Relaxed structures: Ti5Mo4

Biaxial strain was applied to Ti5Mo4 in the (10-10) plane. Positive strain is tensile. Indices refer to the conventional cell of the ordered crystal (P-3m1). On the cubic axes of the simpler crystal in which Ti and Mo aren't told apart, (10-10) is of the type {211}. The atoms and the rest of the lattice relaxed, so that the only stress is the imposed one.

Ti5Mo4 (P-3m1), relaxed in HSE03:
{"group": "P-3m1", "cell": {"a": 4.582, "c": 7.912}, "sites": [["Mo", "2c", 0, 0, 0.345], ["Mo", "2d", "1/3", "2/3", 0.8996], ["Ti", "1a", 0, 0, 0], ["Ti", "2d", "1/3", "2/3", 0.2129], ["Ti", "2d", "1/3", "2/3", 0.5845]]}

Ti5Mo4 (P-3m1), -2.4% biaxial strain in the (10-10) plane, relaxed in r2SCAN:
{"group": "C2/m", "cell": {"a": 8.151, "b": 4.476, "c": 7.754, "beta": 90.67}, "sites": [["Mo", "4i", 0.0015, 0, 0.6572], ["Mo", "4i", 0.1657, 0.5, 0.1044], ["Ti", "2a", 0, 0, 0], ["Ti", "4i", 0.1647, 0.5, 0.422], ["Ti", "4i", 0.1676, 0.5, 0.786]]}

Ti5Mo4 (P-3m1), -2.4% biaxial strain in the (10-10) plane, relaxed in PBEsol:
{"group": "C2/m", "cell": {"a": 8.064, "b": 4.417, "c": 7.727, "beta": 90.82}, "sites": [["Mo", "4i", 0.0013, 0, 0.6582], ["Mo", "4i", 0.1657, 0.5, 0.106], ["Ti", "2a", 0, 0, 0], ["Ti", "4i", 0.1649, 0.5, 0.4245], ["Ti", "4i", 0.168, 0.5, 0.785]]}

Ti5Mo4 (P-3m1), -2.4% biaxial strain in the (10-10) plane, relaxed in HSE03:
{"group": "C2/m", "cell": {"a": 8.142, "b": 4.472, "c": 7.723, "beta": 90.53}, "sites": [["Mo", "4i", 0.0016, 0, 0.6564], ["Mo", "4i", 0.1658, 0.5, 0.102], ["Ti", "2a", 0, 0, 0], ["Ti", "4i", 0.1648, 0.5, 0.4184], ["Ti", "4i", 0.1671, 0.5, 0.7868]]}

Ti5Mo4 (P-3m1), -2.4% biaxial strain in the (10-10) plane, relaxed in HSE06:
{"group": "C2/m", "cell": {"a": 8.152, "b": 4.476, "c": 7.705, "beta": 90.45}, "sites": [["Mo", "4i", 0.0016, 0, 0.6563], ["Mo", "4i", 0.1659, 0.5, 0.1006], ["Ti", "2a", 0, 0, 0], ["Ti", "4i", 0.1649, 0.5, 0.4172], ["Ti", "4i", 0.1669, 0.5, 0.7869]]}

Ti5Mo4 (P-3m1), -1.2% biaxial strain in the (10-10) plane, relaxed in r2SCAN:
{"group": "C2/m", "cell": {"a": 8.045, "b": 4.531, "c": 7.85, "beta": 90.36}, "sites": [["Mo", "4i", 0.0006, 0, 0.6563], ["Mo", "4i", 0.1662, 0.5, 0.1033], ["Ti", "2a", 0, 0, 0], ["Ti", "4i", 0.1657, 0.5, 0.4202], ["Ti", "4i", 0.1669, 0.5, 0.7862]]}

Ti5Mo4 (P-3m1), -1.2% biaxial strain in the (10-10) plane, relaxed in PBEsol:
{"group": "C2/m", "cell": {"a": 7.956, "b": 4.471, "c": 7.822, "beta": 90.47}, "sites": [["Mo", "4i", 0.0007, 0, 0.6573], ["Mo", "4i", 0.1662, 0.5, 0.1055], ["Ti", "2a", 0, 0, 0], ["Ti", "4i", 0.1656, 0.5, 0.423], ["Ti", "4i", 0.1673, 0.5, 0.7854]]}

Ti5Mo4 (P-3m1), -1.2% biaxial strain in the (10-10) plane, relaxed in HSE03:
{"group": "C2/m", "cell": {"a": 8.034, "b": 4.527, "c": 7.818, "beta": 90.27}, "sites": [["Mo", "4i", 0.0005, 0, 0.6557], ["Mo", "4i", 0.1664, 0.5, 0.1011], ["Ti", "2a", 0, 0, 0], ["Ti", "4i", 0.1658, 0.5, 0.4168], ["Ti", "4i", 0.1666, 0.5, 0.787]]}

Ti5Mo4 (P-3m1), -1.2% biaxial strain in the (10-10) plane, relaxed in HSE06:
{"group": "C2/m", "cell": {"a": 8.047, "b": 4.531, "c": 7.8, "beta": 90.23}, "sites": [["Mo", "4i", 0.0005, 0, 0.6556], ["Mo", "4i", 0.1664, 0.5, 0.0999], ["Ti", "2a", 0, 0, 0], ["Ti", "4i", 0.1658, 0.5, 0.4157], ["Ti", "4i", 0.1665, 0.5, 0.7872]]}

Ti5Mo4 (P-3m1), +1.2% biaxial strain in the (10-10) plane, relaxed in r2SCAN:
{"group": "C2/m", "cell": {"a": 7.827, "b": 4.641, "c": 8.041, "beta": 90.51}, "sites": [["Mo", "4i", 0.0005, 0, 0.6548], ["Mo", "4i", 0.1672, 0.5, 0.8975], ["Ti", "2a", 0, 0, 0], ["Ti", "4i", 0.1661, 0.5, 0.2135], ["Ti", "4i", 0.1679, 0.5, 0.5819]]}

Ti5Mo4 (P-3m1), +1.2% biaxial strain in the (10-10) plane, relaxed in PBEsol:
{"group": "C2/m", "cell": {"a": 7.714, "b": 4.58, "c": 8.012, "beta": 90.74}, "sites": [["Mo", "4i", 0.0005, 0, 0.6556], ["Mo", "4i", 0.1672, 0.5, 0.8947], ["Ti", "2a", 0, 0, 0], ["Ti", "4i", 0.1657, 0.5, 0.2143], ["Ti", "4i", 0.1682, 0.5, 0.5788]]}

Ti5Mo4 (P-3m1), +1.2% biaxial strain in the (10-10) plane, relaxed in HSE03:
{"group": "C2/m", "cell": {"a": 7.835, "b": 4.637, "c": 8.008, "beta": 90.42}, "sites": [["Mo", "4i", 0.0002, 0, 0.6542], ["Mo", "4i", 0.167, 0.5, 0.8999], ["Ti", "2a", 0, 0, 0], ["Ti", "4i", 0.1666, 0.5, 0.2127], ["Ti", "4i", 0.1677, 0.5, 0.5856]]}

Ti5Mo4 (P-3m1), +1.2% biaxial strain in the (10-10) plane, relaxed in HSE06:
{"group": "C2/m", "cell": {"a": 7.842, "b": 4.641, "c": 7.99, "beta": 90.29}, "sites": [["Mo", "4i", 0, 0, 0.3458], ["Mo", "4i", 0.1668, 0.5, 0.9013], ["Ti", "2a", 0, 0, 0], ["Ti", "4i", 0.1673, 0.5, 0.2126], ["Ti", "4i", 0.1675, 0.5, 0.5866]]}

Ti5Mo4 (P-3m1), +2.4% biaxial strain in the (10-10) plane, relaxed in r2SCAN:
{"group": "C2/m", "cell": {"a": 7.678, "b": 4.696, "c": 8.136, "beta": 91.52}, "sites": [["Mo", "4i", 0.0012, 0, 0.6541], ["Mo", "4i", 0.1681, 0.5, 0.8963], ["Ti", "2a", 0, 0, 0], ["Ti", "4i", 0.1641, 0.5, 0.2138], ["Ti", "4i", 0.17, 0.5, 0.5811]]}

Ti5Mo4 (P-3m1), +2.4% biaxial strain in the (10-10) plane, relaxed in PBEsol:
{"group": "C2/m", "cell": {"a": 7.576, "b": 4.634, "c": 8.108, "beta": 91.84}, "sites": [["Mo", "4i", 0.0008, 0, 0.6551], ["Mo", "4i", 0.1679, 0.5, 0.8941], ["Ti", "2a", 0, 0, 0], ["Ti", "4i", 0.1642, 0.5, 0.215], ["Ti", "4i", 0.1702, 0.5, 0.5781]]}

Ti5Mo4 (P-3m1), +2.4% biaxial strain in the (10-10) plane, relaxed in HSE03:
{"group": "C2/m", "cell": {"a": 7.683, "b": 4.692, "c": 8.103, "beta": 91.45}, "sites": [["Mo", "4i", 0.001, 0, 0.6535], ["Mo", "4i", 0.1682, 0.5, 0.899], ["Ti", "2a", 0, 0, 0], ["Ti", "4i", 0.1638, 0.5, 0.2131], ["Ti", "4i", 0.1698, 0.5, 0.5851]]}

Ti5Mo4 (P-3m1), +2.4% biaxial strain in the (10-10) plane, relaxed in HSE06:
{"group": "C2/m", "cell": {"a": 7.709, "b": 4.696, "c": 8.084, "beta": 91.21}, "sites": [["Mo", "4i", 0.0008, 0, 0.6533], ["Mo", "4i", 0.1685, 0.5, 0.9015], ["Ti", "2a", 0, 0, 0], ["Ti", "4i", 0.1636, 0.5, 0.213], ["Ti", "4i", 0.1692, 0.5, 0.5867]]}

Ti5Mo4 (P-3m1), +2.4% biaxial strain in the (10-10) plane, other dimensions held, relaxed in r2SCAN:
{"group": "C2/m", "cell": {"a": 7.943, "b": 4.696, "c": 8.136, "beta": 90.0}, "sites": [["Mo", "4i", 0.0005, 0, 0.6537], ["Mo", "4i", 0.1672, 0.5, 0.899], ["Ti", "2a", 0, 0, 0], ["Ti", "4i", 0.1666, 0.5, 0.2124], ["Ti", "4i", 0.1676, 0.5, 0.5843]]}

Ti5Mo4 (P-3m1), +2.4% biaxial strain in the (10-10) plane, other dimensions held, relaxed in PBEsol:
{"group": "C2/m", "cell": {"a": 7.839, "b": 4.634, "c": 8.107, "beta": 90.0}, "sites": [["Mo", "4i", 0.0008, 0, 0.6545], ["Mo", "4i", 0.1673, 0.5, 0.8965], ["Ti", "2a", 0, 0, 0], ["Ti", "4i", 0.1662, 0.5, 0.213], ["Ti", "4i", 0.1676, 0.5, 0.5817]]}

Ti5Mo4 (P-3m1), +2.4% biaxial strain in the (10-10) plane, other dimensions held, relaxed in HSE03:
{"group": "C2/m", "cell": {"a": 7.936, "b": 4.692, "c": 8.103, "beta": 90.0}, "sites": [["Mo", "4i", 0.0002, 0, 0.6533], ["Mo", "4i", 0.1668, 0.5, 0.9016], ["Ti", "2a", 0, 0, 0], ["Ti", "4i", 0.1672, 0.5, 0.2119], ["Ti", "4i", 0.1675, 0.5, 0.5878]]}

Ti5Mo4 (P-3m1), +2.4% biaxial strain in the (10-10) plane, other dimensions held, relaxed in HSE06:
{"group": "C2/m", "cell": {"a": 7.943, "b": 4.696, "c": 8.084, "beta": 90.0}, "sites": [["Mo", "4i", 0, 0, 0.3467], ["Mo", "4i", 0.1663, 0.5, 0.9028], ["Ti", "2a", 0, 0, 0], ["Ti", "4i", 0.1674, 0.5, 0.5888], ["Ti", "4i", 0.1681, 0.5, 0.2118]]}
